Relaxed structures from a DFT study of these cases:
- Cu (Fm-3m)
- pseudomorphic Cu on bare θ-TaN(0001), ending in Ta

They can include metastable forms and reference structures, such as a clean host or a free molecule. Learned potentials proposed many of the starting structures, and made any amorphous part.

Whole layers (CuN3Ta4, net moment 0.3 μB), relaxed in r2SCAN+rVV10 with the first 3 atoms held:
8
Lattice="2.5375 -1.465 0 0 2.93 0 0 0 30.6" pbc="T T F"
Ta 0 0 2
N 0.846 1.465 3.44
Ta 0 0 4.88
N 0.846 1.465 6.325
Ta 0 0 7.768
N 0.846 1.465 9.184
Ta 0 0 10.661
Cu 1.691 0 12.736

Whole layers (CuN3Ta4, net moment 0.6 μB), relaxed in r2SCAN+rVV10 with the first 3 atoms held:
8
Lattice="2.5375 -1.465 0 0 2.93 0 0 0 30.6" pbc="T T F"
Ta 0 0 2
N 0.846 1.465 3.44
Ta 0 0 4.88
N 0.846 1.465 6.323
Ta 0 0 7.769
N 0.846 1.465 9.182
Ta 0 0 10.661
Cu 0 0 13.142

Whole layers (CuN3Ta4, net moment 0.4 μB), relaxed in r2SCAN+rVV10 with the first 3 atoms held:
8
Lattice="2.5375 -1.465 0 0 2.93 0 0 0 30.6" pbc="T T F"
Ta 0 0 2
N 0.846 1.465 3.44
Ta 0 0 4.88
N 0.846 1.465 6.321
Ta 0 0 7.767
N 0.845 1.466 9.179
Ta 2.536 -1.463 10.657
Cu 0.842 1.472 12.7

Whole layers (CuN3Ta4), relaxed in PBEsol with the first 3 atoms held:
8
Lattice="2.5375 -1.465 0 0 2.93 0 0 0 30.6" pbc="T T F"
Ta 0 0 2
N 0.846 1.465 3.44
Ta 0 0 4.88
N 0.846 1.465 6.315
Ta 0 0 7.756
N 0.846 1.465 9.16
Ta 0 0 10.63
Cu 0.846 1.465 12.659

Whole layers (CuN3Ta4), relaxed in rev-vdW-DF2 with the first 3 atoms held:
8
Lattice="2.5375 -1.465 0 0 2.93 0 0 0 30.6" pbc="T T F"
Ta 0 0 2
N 0.846 1.465 3.44
Ta 0 0 4.88
N 0.846 1.465 6.328
Ta 0 0 7.78
N 0.846 1.465 9.198
Ta 0 0 10.681
Cu 0.846 1.465 12.747

Whole layers (CuN3Ta4), relaxed in RPBE with the first 3 atoms held:
8
Lattice="2.5375 -1.465 0 0 2.93 0 0 0 30.6" pbc="T T F"
Ta 0 0 2
N 0.846 1.465 3.44
Ta 0 0 4.88
N 0.846 1.465 6.344
Ta 0 0 7.811
N 0.846 1.465 9.246
Ta 0 0 10.743
Cu 0.846 1.465 12.865

Whole layers (Cu2N3Ta4, net moment 0.3 μB), relaxed in r2SCAN+rVV10 with the first 3 atoms held:
9
Lattice="2.5375 -1.465 0 0 2.93 0 0 0 30.6" pbc="T T F"
Ta 0 0 2
N 0.846 1.465 3.44
Ta 0 0 4.88
N 0.846 1.465 6.326
Ta 0 0 7.767
N 0.846 1.465 9.187
Ta 0 0 10.646
Cu 0.846 1.465 12.739
Cu 0 0 14.502

Whole layers (Cu2N3Ta4, net moment 0.3 μB), relaxed in r2SCAN+rVV10 with the first 3 atoms held:
9
Lattice="2.5375 -1.465 0 0 2.93 0 0 0 30.6" pbc="T T F"
Ta 0 0 2
N 0.846 1.465 3.44
Ta 0 0 4.88
N 0.846 1.465 6.324
Ta 0 0 7.767
N 0.846 1.464 9.186
Ta 0 2.929 10.647
Cu 0.847 1.464 12.739
Cu 1.694 -0.003 14.496

Whole layers (Cu2N3Ta4, net moment 0.3 μB), relaxed in r2SCAN+rVV10 with the first 3 atoms held:
9
Lattice="2.5375 -1.465 0 0 2.93 0 0 0 30.6" pbc="T T F"
Ta 0 0 2
N 0.846 1.465 3.44
Ta 0 0 4.88
N 0.846 1.465 6.324
Ta 0 0 7.768
N 0.846 1.465 9.187
Ta 0 0 10.652
Cu 1.692 0 12.786
Cu 0 0 14.551

Whole layers (Cu2N3Ta4, net moment 0.3 μB), relaxed in r2SCAN+rVV10 with the first 3 atoms held:
9
Lattice="2.5375 -1.465 0 0 2.93 0 0 0 30.6" pbc="T T F"
Ta 0 0 2
N 0.846 1.465 3.44
Ta 0 0 4.88
N 0.846 1.465 6.326
Ta 0 0 7.768
N 0.846 1.465 9.187
Ta 0 0 10.658
Cu 0 0 13.217
Cu 0.846 1.465 14.965

Whole layers (Cu2N3Ta4, net moment 0.3 μB), relaxed in r2SCAN+rVV10 with the first 3 atoms held:
9
Lattice="2.5375 -1.465 0 0 2.93 0 0 0 30.6" pbc="T T F"
Ta 0 0 2
N 0.846 1.465 3.44
Ta 0 0 4.88
N 0.846 1.465 6.324
Ta 0 0 7.768
N 0.846 1.465 9.187
Ta 0 0 10.652
Cu 1.691 0.001 12.783
Cu 0.846 1.465 14.538

Whole layers (Cu2N3Ta4), relaxed in PBEsol with the first 3 atoms held:
9
Lattice="2.5375 -1.465 0 0 2.93 0 0 0 30.6" pbc="T T F"
Ta 0 0 2
N 0.846 1.465 3.44
Ta 0 0 4.88
N 0.846 1.465 6.319
Ta 0 0 7.755
N 0.846 1.465 9.17
Ta 0 0 10.621
Cu 0.846 1.465 12.698
Cu 1.692 0 14.452

Whole layers (Cu2N3Ta4), relaxed in rev-vdW-DF2 with the first 3 atoms held:
9
Lattice="2.5375 -1.465 0 0 2.93 0 0 0 30.6" pbc="T T F"
Ta 0 0 2
N 0.846 1.465 3.44
Ta 0 0 4.88
N 0.846 1.465 6.331
Ta 0 0 7.78
N 0.846 1.465 9.207
Ta 0 0 10.672
Cu 0.846 1.465 12.777
Cu 1.692 0 14.582

Whole layers (Cu2N3Ta4), relaxed in RPBE with the first 3 atoms held:
9
Lattice="2.5375 -1.465 0 0 2.93 0 0 0 30.6" pbc="T T F"
Ta 0 0 2
N 0.846 1.465 3.44
Ta 0 0 4.88
N 0.846 1.465 6.348
Ta 0 0 7.811
N 0.846 1.465 9.255
Ta 0 0 10.735
Cu 0.846 1.465 12.897
Cu 1.691 0 14.777

Whole layers (Cu3N3Ta4, net moment 0.3 μB), relaxed in r2SCAN+rVV10 with the first 3 atoms held:
10
Lattice="2.5375 -1.465 0 0 2.93 0 0 0 30.6" pbc="T T F"
Ta 0 0 2
N 0.846 1.465 3.44
Ta 0 0 4.88
N 0.846 1.465 6.322
Ta 0 0 7.767
N 0.846 1.465 9.18
Ta 2.537 1.465 10.649
Cu 0.846 1.465 12.738
Cu 1.691 0 14.577
Cu 0.846 1.465 16.328

Whole layers (Cu3N3Ta4, net moment 0.3 μB), relaxed in r2SCAN+rVV10 with the first 3 atoms held:
10
Lattice="2.5375 -1.465 0 0 2.93 0 0 0 30.6" pbc="T T F"
Ta 0 0 2
N 0.846 1.465 3.44
Ta 0 0 4.88
N 0.846 1.465 6.323
Ta 0 0 7.767
N 0.846 1.465 9.18
Ta 0 0 10.647
Cu 0.846 1.465 12.744
Cu 0 0 14.603
Cu 0.846 1.465 16.36

Whole layers (Cu3N3Ta4, net moment 0.3 μB), relaxed in r2SCAN+rVV10 with the first 3 atoms held:
10
Lattice="2.5375 -1.465 0 0 2.93 0 0 0 30.6" pbc="T T F"
Ta 0 0 2
N 0.846 1.465 3.44
Ta 0 0 4.88
N 0.846 1.465 6.323
Ta 0 0 7.768
N 0.846 1.465 9.18
Ta 0 0 10.647
Cu 0.846 1.465 12.743
Cu 2.537 -1.465 14.597
Cu 1.692 0 16.347

Whole layers (Cu3N3Ta4, net moment 0.3 μB), relaxed in r2SCAN+rVV10 with the first 3 atoms held:
10
Lattice="2.5375 -1.465 0 0 2.93 0 0 0 30.6" pbc="T T F"
Ta 0 0 2
N 0.846 1.465 3.44
Ta 0 0 4.88
N 0.846 1.465 6.324
Ta 2.537 1.465 7.768
N 0.845 1.465 9.184
Ta 2.536 1.465 10.651
Cu 1.691 0 12.797
Cu 0.845 1.465 14.62
Cu 1.691 0 16.37

Whole layers (Cu3N3Ta4, net moment 0.3 μB), relaxed in r2SCAN+rVV10 with the first 3 atoms held:
10
Lattice="2.5375 -1.465 0 0 2.93 0 0 0 30.6" pbc="T T F"
Ta 0 0 2
N 0.846 1.465 3.44
Ta 0 0 4.88
N 0.846 1.465 6.324
Ta 0 0 7.768
N 0.846 1.465 9.184
Ta 0 0 10.651
Cu 1.691 0 12.797
Cu 0.846 1.465 14.624
Cu 0 0 16.374

Whole layers (Cu3N3Ta4, net moment 0.3 μB), relaxed in r2SCAN+rVV10 with the first 3 atoms held:
10
Lattice="2.5375 -1.465 0 0 2.93 0 0 0 30.6" pbc="T T F"
Ta 0 0 2
N 0.846 1.465 3.44
Ta 0 0 4.88
N 0.846 1.465 6.324
Ta 0 0 7.768
N 0.846 1.465 9.183
Ta 0 0 10.651
Cu 1.696 0 12.808
Cu 0.007 0 14.649
Cu 0.854 1.465 16.398

Whole layers (Cu3N3Ta4, net moment 0.3 μB), relaxed in r2SCAN+rVV10 with the first 3 atoms held:
10
Lattice="2.5375 -1.465 0 0 2.93 0 0 0 30.6" pbc="T T F"
Ta 0 0 2
N 0.846 1.465 3.44
Ta 0 0 4.88
N 0.846 1.465 6.323
Ta 0 0 7.768
N 0.846 1.465 9.182
Ta 2.537 -1.465 10.651
Cu 1.691 0 12.81
Cu 2.536 1.465 14.654
Cu 1.69 0 16.408

Whole layers (Cu3N3Ta4, net moment 0.3 μB), relaxed in r2SCAN+rVV10 with the first 3 atoms held:
10
Lattice="2.5375 -1.465 0 0 2.93 0 0 0 30.6" pbc="T T F"
Ta 0 0 2
N 0.846 1.465 3.44
Ta 0 0 4.88
N 0.846 1.465 6.322
Ta 0 0 7.767
N 0.846 1.465 9.18
Ta 0 0 10.649
Cu 0.847 1.463 12.738
Cu 1.694 -0.004 14.579
Cu 0.002 2.927 16.329

Whole layers (Cu3N3Ta4), relaxed in PBEsol with the first 3 atoms held:
10
Lattice="2.5375 -1.465 0 0 2.93 0 0 0 30.6" pbc="T T F"
Ta 0 0 2
N 0.846 1.465 3.44
Ta 0 0 4.88
N 0.846 1.465 6.316
Ta 0 0 7.756
N 0.846 1.465 9.162
Ta 0 0 10.622
Cu 0.846 1.465 12.697
Cu 1.692 0 14.538
Cu 0 0 16.286

Whole layers (Cu3N3Ta4), relaxed in rev-vdW-DF2 with the first 3 atoms held:
10
Lattice="2.5375 -1.465 0 0 2.93 0 0 0 30.6" pbc="T T F"
Ta 0 0 2
N 0.846 1.465 3.44
Ta 0 0 4.88
N 0.846 1.465 6.328
Ta 0 0 7.78
N 0.846 1.465 9.2
Ta 0.001 0 10.674
Cu 0.846 1.465 12.78
Cu 1.692 0 14.662
Cu 0.001 0 16.463

Whole layers (Cu3N3Ta4), relaxed in RPBE with the first 3 atoms held:
10
Lattice="2.5375 -1.465 0 0 2.93 0 0 0 30.6" pbc="T T F"
Ta 0 0 2
N 0.846 1.465 3.44
Ta 0 0 4.88
N 0.846 1.465 6.345
Ta 0.001 0 7.811
N 0.847 1.465 9.248
Ta 0.001 0 10.735
Cu 0.847 1.465 12.899
Cu 1.692 0 14.863
Cu 0.001 0 16.737
